Relaxed surfaces of Ni2Ge (Pnma)

Miller indices refer to the conventional cell with roughly a = 5.1 Å, b = 3.8 Å, c = 7.2 Å. A slab's termination, or an adsorbate's site, needn't be the most stable one. Unless it was free, the lattice is the bulk crystal's, which may come from another functional.

A (100) slab with H added as an adsorbate (16 Ge, 1 H and 32 Ni atoms), relaxed in RPBE with the first 24 atoms held:
49
Lattice="-7.733 0 0 -3.8665 -7.3371 0 0 0 23.9403" pbc="T T F"
Ni -6.766 -5.089 6.037
Ni -2.9 -5.089 6.037
Ge -8.7 -6.4 6.44
Ge -4.833 -6.4 6.44
Ge -6.766 -2.761 6.514
Ge -2.9 -2.761 6.514
Ni -6.766 -0.365 6.726
Ni -2.9 -0.365 6.726
Ni -8.7 -4.068 7.289
Ni -4.833 -4.068 7.289
Ni -4.833 -1.574 7.84
Ni -0.967 -1.574 7.84
Ni -10.633 -5.773 8.456
Ni -6.766 -5.773 8.456
Ni -6.766 -3.193 8.949
Ni -2.9 -3.193 8.949
Ge -6.766 -0.782 9.145
Ge -2.9 -0.782 9.145
Ge -8.7 -4.529 9.605
Ge -4.833 -4.529 9.605
Ni -8.7 -6.89 9.918
Ni -4.833 -6.89 9.918
Ni -8.7 -2.178 10.421
Ni -4.833 -2.178 10.421
Ni -6.762 -5.148 11.027
Ni -2.904 -5.148 11.027
Ni -6.766 -0.44 11.519
Ni -2.9 -0.44 11.519
Ge -6.761 -2.809 11.84
Ge -2.905 -2.809 11.84
Ge -8.7 -6.536 12.305
Ge -4.833 -6.518 12.281
Ni -8.7 -4.125 12.516
Ni -4.833 -4.139 12.533
Ni -4.833 -1.524 12.974
Ni -0.967 -1.529 12.965
Ni -10.591 -5.777 13.607
Ni -6.809 -5.777 13.607
Ni -6.744 -3.268 14.165
Ni -2.923 -3.268 14.165
Ni -4.833 -6.888 14.698
Ge -6.796 -0.919 14.775
Ge -2.87 -0.919 14.775
Ni -8.7 -6.961 14.931
Ge -8.7 -4.563 14.968
Ge -4.833 -4.498 14.995
Ni -8.7 -2.225 15.365
Ni -4.833 -2.113 15.479
H -4.833 -0.639 16.261

A (100) slab with H added as an adsorbate (16 Ge, 1 H and 32 Ni atoms), relaxed in RPBE with the first 24 atoms held:
49
Lattice="-7.733 0 0 -3.8665 -7.3371 0 0 0 23.9403" pbc="T T F"
Ni -6.766 -5.089 6.037
Ni -2.9 -5.089 6.037
Ge -8.7 -6.4 6.44
Ge -4.833 -6.4 6.44
Ge -6.766 -2.761 6.514
Ge -2.9 -2.761 6.514
Ni -6.766 -0.365 6.726
Ni -2.9 -0.365 6.726
Ni -8.7 -4.068 7.289
Ni -4.833 -4.068 7.289
Ni -4.833 -1.574 7.84
Ni -0.967 -1.574 7.84
Ni -10.633 -5.773 8.456
Ni -6.766 -5.773 8.456
Ni -6.766 -3.193 8.949
Ni -2.9 -3.193 8.949
Ge -6.766 -0.782 9.145
Ge -2.9 -0.782 9.145
Ge -8.7 -4.529 9.605
Ge -4.833 -4.529 9.605
Ni -8.7 -6.89 9.918
Ni -4.833 -6.89 9.918
Ni -8.7 -2.178 10.421
Ni -4.833 -2.178 10.421
Ni -6.766 -5.165 11.027
Ni -2.9 -5.154 10.996
Ni -6.766 -0.445 11.518
Ni -2.9 -0.449 11.514
Ge -2.9 -2.833 11.805
Ge -6.766 -2.785 11.896
Ge -8.702 -6.573 12.318
Ge -4.831 -6.573 12.318
Ni -8.669 -4.158 12.498
Ni -4.864 -4.158 12.498
Ni -4.778 -1.584 12.972
Ni -1.021 -1.584 12.972
Ni -10.633 -5.66 13.502
Ni -6.766 -5.878 13.679
Ni -2.9 -3.24 14.109
Ni -6.766 -3.233 14.219
Ni -8.906 -7.027 14.774
Ni -4.627 -7.027 14.774
H -10.633 -6.702 14.792
Ge -2.9 -0.822 14.826
Ge -8.696 -4.579 14.924
Ge -4.837 -4.579 14.924
Ni -8.799 -2.242 15.419
Ni -4.734 -2.242 15.419
Ge -6.766 -1.227 15.711

A (100) slab with H added as an adsorbate (16 Ge, 1 H and 32 Ni atoms), relaxed in RPBE with the first 24 atoms held:
49
Lattice="-7.733 0 0 -3.8665 -7.3371 0 0 0 23.9403" pbc="T T F"
Ni -6.766 -5.089 6.037
Ni -2.9 -5.089 6.037
Ge -8.7 -6.4 6.44
Ge -4.833 -6.4 6.44
Ge -6.766 -2.761 6.514
Ge -2.9 -2.761 6.514
Ni -6.766 -0.365 6.726
Ni -2.9 -0.365 6.726
Ni -8.7 -4.068 7.289
Ni -4.833 -4.068 7.289
Ni -4.833 -1.574 7.84
Ni -0.967 -1.574 7.84
Ni -10.633 -5.773 8.456
Ni -6.766 -5.773 8.456
Ni -6.766 -3.193 8.949
Ni -2.9 -3.193 8.949
Ge -6.766 -0.782 9.145
Ge -2.9 -0.782 9.145
Ge -8.7 -4.529 9.605
Ge -4.833 -4.529 9.605
Ni -8.7 -6.89 9.918
Ni -4.833 -6.89 9.918
Ni -8.7 -2.178 10.421
Ni -4.833 -2.178 10.421
Ni -6.78 -5.174 11.021
Ni -2.886 -5.174 11.021
Ni -6.766 -0.454 11.52
Ni -2.9 -0.454 11.52
Ge -6.77 -2.817 11.814
Ge -2.896 -2.817 11.814
Ge -8.7 -6.567 12.304
Ge -4.833 -6.581 12.313
Ni -4.833 -4.163 12.444
Ni -8.7 -4.155 12.511
Ni -4.833 -1.584 12.983
Ni -0.967 -1.596 13.002
Ni -10.633 -5.761 13.602
Ni -6.766 -5.761 13.602
Ni -6.771 -3.254 14.12
Ni -2.895 -3.254 14.12
Ni -8.7 -6.973 14.73
Ni -4.833 -6.962 14.737
Ge -8.7 -4.564 14.942
Ge -4.833 -4.569 14.873
Ge -6.783 -0.944 15.012
Ge -2.883 -0.944 15.012
Ni -4.833 -2.243 15.38
Ni -8.7 -2.252 15.464
H -8.7 -2.368 16.95

A (100) slab with Cl added as an adsorbate (1 Cl, 16 Ge and 32 Ni atoms), relaxed in RPBE with the first 24 atoms held:
49
Lattice="-7.733 0 0 -3.8665 -7.3371 0 0 0 23.9403" pbc="T T F"
Ni -6.766 -5.089 6.037
Ni -2.9 -5.089 6.037
Ge -8.7 -6.4 6.44
Ge -4.833 -6.4 6.44
Ge -6.766 -2.761 6.514
Ge -2.9 -2.761 6.514
Ni -6.766 -0.365 6.726
Ni -2.9 -0.365 6.726
Ni -8.7 -4.068 7.289
Ni -4.833 -4.068 7.289
Ni -4.833 -1.574 7.84
Ni -0.967 -1.574 7.84
Ni -10.633 -5.773 8.456
Ni -6.766 -5.773 8.456
Ni -6.766 -3.193 8.949
Ni -2.9 -3.193 8.949
Ge -6.766 -0.782 9.145
Ge -2.9 -0.782 9.145
Ge -8.7 -4.529 9.605
Ge -4.833 -4.529 9.605
Ni -8.7 -6.89 9.918
Ni -4.833 -6.89 9.918
Ni -8.7 -2.178 10.421
Ni -4.833 -2.178 10.421
Ni -6.766 -5.215 11.007
Ni -2.9 -5.184 11.015
Ni -2.9 -0.485 11.514
Ni -6.766 -0.46 11.562
Ge -6.766 -2.849 11.705
Ge -2.9 -2.83 11.864
Ge -8.669 -6.583 12.3
Ge -4.864 -6.583 12.3
Ni -8.712 -4.165 12.441
Ni -4.821 -4.165 12.441
Ni -4.804 -1.604 13.036
Ni -0.996 -1.604 13.036
Ni -10.633 -5.773 13.596
Ni -6.766 -5.694 13.583
Ni -6.766 -3.25 13.977
Ni -2.9 -3.234 14.228
Ge -6.766 -0.807 14.484
Ni -8.593 -6.964 14.729
Ni -4.94 -6.964 14.729
Ge -8.707 -4.554 14.87
Ge -4.826 -4.554 14.87
Ge -2.9 -1.077 15.211
Ni -8.474 -2.242 15.536
Ni -5.059 -2.242 15.536
Cl -6.766 -2.338 17.158

A (100) slab with Cl added as an adsorbate (1 Cl, 16 Ge and 32 Ni atoms), relaxed in RPBE with the first 24 atoms held:
49
Lattice="-7.733 0 0 -3.8665 -7.3371 0 0 0 23.9403" pbc="T T F"
Ni -6.766 -5.089 6.037
Ni -2.9 -5.089 6.037
Ge -8.7 -6.4 6.44
Ge -4.833 -6.4 6.44
Ge -6.766 -2.761 6.514
Ge -2.9 -2.761 6.514
Ni -6.766 -0.365 6.726
Ni -2.9 -0.365 6.726
Ni -8.7 -4.068 7.289
Ni -4.833 -4.068 7.289
Ni -4.833 -1.574 7.84
Ni -0.967 -1.574 7.84
Ni -10.633 -5.773 8.456
Ni -6.766 -5.773 8.456
Ni -6.766 -3.193 8.949
Ni -2.9 -3.193 8.949
Ge -6.766 -0.782 9.145
Ge -2.9 -0.782 9.145
Ge -8.7 -4.529 9.605
Ge -4.833 -4.529 9.605
Ni -8.7 -6.89 9.918
Ni -4.833 -6.89 9.918
Ni -8.7 -2.178 10.421
Ni -4.833 -2.178 10.421
Ni -6.762 -5.201 11.018
Ni -2.903 -5.201 11.018
Ni -6.763 -0.473 11.529
Ni -2.903 -0.472 11.529
Ge -6.765 -2.836 11.786
Ge -2.9 -2.836 11.783
Ge -8.7 -6.593 12.299
Ge -4.833 -6.578 12.293
Ni -8.698 -4.171 12.431
Ni -4.833 -4.161 12.437
Ni -0.967 -1.595 12.985
Ni -4.833 -1.608 13.078
Ni -10.632 -5.756 13.6
Ni -6.766 -5.758 13.6
Ni -6.744 -3.263 14.1
Ni -2.92 -3.264 14.096
Ni -4.829 -6.964 14.716
Ni -8.699 -6.936 14.712
Ge -4.832 -4.553 14.868
Ge -8.699 -4.546 14.874
Ge -6.747 -0.952 14.869
Ge -2.914 -0.949 14.856
Ni -8.699 -2.234 15.368
Ni -4.827 -2.239 15.591
Cl -4.794 -2.27 17.735

A (100) slab (16 Ge and 32 Ni atoms), relaxed in RPBE with the first 24 atoms held:
48
Lattice="-7.733 0 0 -3.8665 -7.3371 0 0 0 23.9403" pbc="T T F"
Ni -6.766 -5.089 6.037
Ni -2.9 -5.089 6.037
Ge -8.7 -6.4 6.44
Ge -4.833 -6.4 6.44
Ge -6.766 -2.761 6.514
Ge -2.9 -2.761 6.514
Ni -6.766 -0.365 6.726
Ni -2.9 -0.365 6.726
Ni -8.7 -4.068 7.289
Ni -4.833 -4.068 7.289
Ni -4.833 -1.574 7.84
Ni -0.967 -1.574 7.84
Ni -10.633 -5.773 8.456
Ni -6.766 -5.773 8.456
Ni -6.766 -3.193 8.949
Ni -2.9 -3.193 8.949
Ge -6.766 -0.782 9.145
Ge -2.9 -0.782 9.145
Ge -8.7 -4.529 9.605
Ge -4.833 -4.529 9.605
Ni -8.7 -6.89 9.918
Ni -4.833 -6.89 9.918
Ni -8.7 -2.178 10.421
Ni -4.833 -2.178 10.421
Ni -6.766 -5.16 11.02
Ni -2.9 -5.159 11.02
Ni -2.9 -0.45 11.522
Ni -6.766 -0.449 11.52
Ge -6.766 -2.81 11.842
Ge -2.9 -2.812 11.84
Ge -8.7 -6.559 12.298
Ge -4.832 -6.559 12.298
Ni -8.699 -4.148 12.499
Ni -4.834 -4.148 12.499
Ni -4.834 -1.567 12.985
Ni -0.965 -1.567 12.985
Ni -10.633 -5.762 13.599
Ni -6.766 -5.766 13.6
Ni -6.766 -3.269 14.159
Ni -2.9 -3.268 14.157
Ni -8.702 -6.97 14.717
Ni -4.831 -6.97 14.717
Ge -8.7 -4.575 14.935
Ge -4.833 -4.575 14.935
Ge -6.766 -0.937 15.004
Ge -2.9 -0.932 15.003
Ni -8.702 -2.246 15.408
Ni -4.831 -2.246 15.408

A (210) slab (16 Ge and 32 Ni atoms), relaxed in RPBE:
48
Lattice="7.3371 0 0 0 9.3221 0 0 0 21.216" pbc="T T F"
Ge 6.442 4.556 6.922
Ge 4.563 9.217 6.922
Ni 5.843 2.16 7.216
Ni 5.162 6.822 7.216
Ni 4.116 4.287 7.309
Ni 6.89 8.948 7.309
Ge 0.874 1.596 7.525
Ge 2.795 6.257 7.525
Ni 3.252 1.761 7.641
Ni 0.416 6.422 7.641
Ni 1.456 3.986 7.706
Ni 2.213 8.648 7.706
Ge 4.533 3.019 9.211
Ge 6.473 7.68 9.211
Ni 5.233 0.657 9.273
Ni 5.772 5.318 9.273
Ni 6.929 2.84 9.395
Ni 4.077 7.501 9.395
Ni 0.501 0.351 9.661
Ni 3.168 5.012 9.661
Ge 2.894 0.233 9.833
Ni 2.141 2.581 9.843
Ge 0.775 4.894 9.833
Ni 1.527 7.243 9.843
Ge 6.562 1.521 11.383
Ni 5.196 3.833 11.373
Ge 4.443 6.182 11.383
Ni 5.81 8.494 11.373
Ni 4.17 1.403 11.555
Ni 6.836 6.064 11.555
Ni 0.408 3.575 11.821
Ni 3.26 8.236 11.821
Ni 1.565 1.097 11.943
Ni 2.104 5.758 11.943
Ge 2.804 3.396 12.005
Ge 0.865 8.057 12.005
Ni 5.881 2.428 13.51
Ni 5.124 7.089 13.51
Ni 4.085 4.654 13.575
Ni 6.921 9.315 13.575
Ge 4.542 0.158 13.691
Ge 6.463 4.819 13.691
Ni 3.221 2.128 13.907
Ni 0.448 6.789 13.907
Ni 1.494 4.254 14
Ni 2.175 8.915 14
Ge 0.895 1.859 14.294
Ge 2.774 6.52 14.294

A (210) slab with H added as an adsorbate (16 Ge, 1 H and 32 Ni atoms), relaxed in RPBE with the first 24 atoms held:
49
Lattice="7.3371 0 0 0 9.3221 0 0 0 21.216" pbc="T T F"
Ge 6.442 4.556 5.672
Ge 4.563 9.217 5.672
Ni 5.843 2.16 5.966
Ni 5.162 6.822 5.966
Ni 4.116 4.287 6.059
Ni 6.89 8.948 6.059
Ge 0.874 1.596 6.275
Ge 2.795 6.257 6.275
Ni 3.252 1.761 6.391
Ni 0.416 6.422 6.391
Ni 1.456 3.986 6.456
Ni 2.213 8.648 6.456
Ni 5.233 0.657 8.023
Ge 4.533 3.019 7.961
Ni 5.772 5.318 8.023
Ge 6.473 7.68 7.961
Ni 6.929 2.84 8.145
Ni 4.077 7.501 8.145
Ni 0.501 0.351 8.411
Ni 3.168 5.012 8.411
Ge 2.894 0.233 8.583
Ni 2.141 2.581 8.593
Ge 0.775 4.894 8.583
Ni 1.527 7.243 8.593
Ni 5.17 3.855 10.121
Ge 4.45 6.186 10.111
Ni 5.795 8.5 10.122
Ge 6.549 1.533 10.157
Ni 4.161 1.41 10.291
Ni 6.854 6.092 10.282
Ni 0.388 3.58 10.58
Ni 3.251 8.224 10.565
Ni 1.575 1.127 10.707
Ni 2.125 5.742 10.706
Ge 0.861 8.081 10.745
Ge 2.798 3.397 10.778
Ni 5.111 7.036 12.246
Ni 6.895 0.01 12.311
Ni 5.842 2.473 12.32
Ge 4.523 0.115 12.421
Ge 6.486 4.87 12.411
Ni 4.105 4.571 12.46
Ni 3.211 2.096 12.699
Ni 0.48 6.818 12.653
Ni 2.157 8.924 12.742
Ni 1.474 4.242 12.759
Ge 2.791 6.511 13.048
Ge 0.866 1.847 13.072
H 4.432 3.094 13.275

A (210) slab with Cl added as an adsorbate (1 Cl, 16 Ge and 32 Ni atoms), relaxed in RPBE with the first 24 atoms held:
49
Lattice="7.3371 0 0 0 9.3221 0 0 0 21.216" pbc="T T F"
Ge 6.442 4.556 5.672
Ge 4.563 9.217 5.672
Ni 5.843 2.16 5.966
Ni 5.162 6.822 5.966
Ni 4.116 4.287 6.059
Ni 6.89 8.948 6.059
Ge 0.874 1.596 6.275
Ge 2.795 6.257 6.275
Ni 3.252 1.761 6.391
Ni 0.416 6.422 6.391
Ni 1.456 3.986 6.456
Ni 2.213 8.648 6.456
Ni 5.233 0.657 8.023
Ge 4.533 3.019 7.961
Ni 5.772 5.318 8.023
Ge 6.473 7.68 7.961
Ni 6.929 2.84 8.145
Ni 4.077 7.501 8.145
Ni 0.501 0.351 8.411
Ni 3.168 5.012 8.411
Ge 2.894 0.233 8.583
Ni 2.141 2.581 8.593
Ge 0.775 4.894 8.583
Ni 1.527 7.243 8.593
Ge 6.546 1.521 10.113
Ge 4.444 6.187 10.111
Ni 5.777 8.492 10.106
Ni 5.159 3.863 10.155
Ni 4.155 1.401 10.335
Ni 6.851 6.076 10.285
Ni 0.408 3.576 10.594
Ni 3.237 8.217 10.586
Ni 1.572 1.121 10.678
Ni 2.114 5.72 10.73
Ge 0.83 8.074 10.742
Ge 2.81 3.389 10.771
Ni 5.82 2.393 12.226
Ni 5.179 7.048 12.228
Ni 4.057 4.644 12.44
Ge 6.449 4.814 12.404
Ni 6.787 9.188 12.357
Ge 4.444 0.126 12.455
Ni 0.493 6.75 12.644
Ni 3.115 2.097 12.738
Ni 2.046 8.983 12.731
Ni 1.415 4.127 12.825
Ge 2.853 6.715 12.919
Ge 0.717 1.752 12.967
Cl 3.073 3.681 14.454

A (210) slab with Cl added as an adsorbate (1 Cl, 16 Ge and 32 Ni atoms), relaxed in RPBE with the first 24 atoms held:
49
Lattice="7.3371 0 0 0 9.3221 0 0 0 21.216" pbc="T T F"
Ge 6.442 4.556 5.672
Ge 4.563 9.217 5.672
Ni 5.843 2.16 5.966
Ni 5.162 6.822 5.966
Ni 4.116 4.287 6.059
Ni 6.89 8.948 6.059
Ge 0.874 1.596 6.275
Ge 2.795 6.257 6.275
Ni 3.252 1.761 6.391
Ni 0.416 6.422 6.391
Ni 1.456 3.986 6.456
Ni 2.213 8.648 6.456
Ni 5.233 0.657 8.023
Ge 4.533 3.019 7.961
Ni 5.772 5.318 8.023
Ge 6.473 7.68 7.961
Ni 6.929 2.84 8.145
Ni 4.077 7.501 8.145
Ni 0.501 0.351 8.411
Ni 3.168 5.012 8.411
Ge 2.894 0.233 8.583
Ni 2.141 2.581 8.593
Ge 0.775 4.894 8.583
Ni 1.527 7.243 8.593
Ge 6.568 1.529 10.097
Ni 5.238 3.839 10.114
Ni 4.153 1.454 10.241
Ge 4.477 6.192 10.153
Ni 5.88 8.525 10.169
Ni 6.862 6.065 10.323
Ni 3.298 8.239 10.545
Ni 0.449 3.547 10.56
Ni 1.543 1.056 10.733
Ge 2.834 3.427 10.731
Ni 2.105 5.795 10.727
Ge 0.888 8.033 10.817
Ni 5.926 2.361 12.235
Ge 4.601 0.212 12.316
Ni 4.164 4.593 12.342
Ni 5.138 7.098 12.309
Ge 6.534 4.734 12.388
Ni 7.011 9.251 12.54
Ni 3.243 2.133 12.623
Ni 1.58 4.232 12.738
Ni 2.314 8.87 12.741
Ni 0.555 6.701 12.762
Ge 0.932 1.892 13.048
Ge 2.89 6.455 13.068
Cl 6.623 7.711 14.345
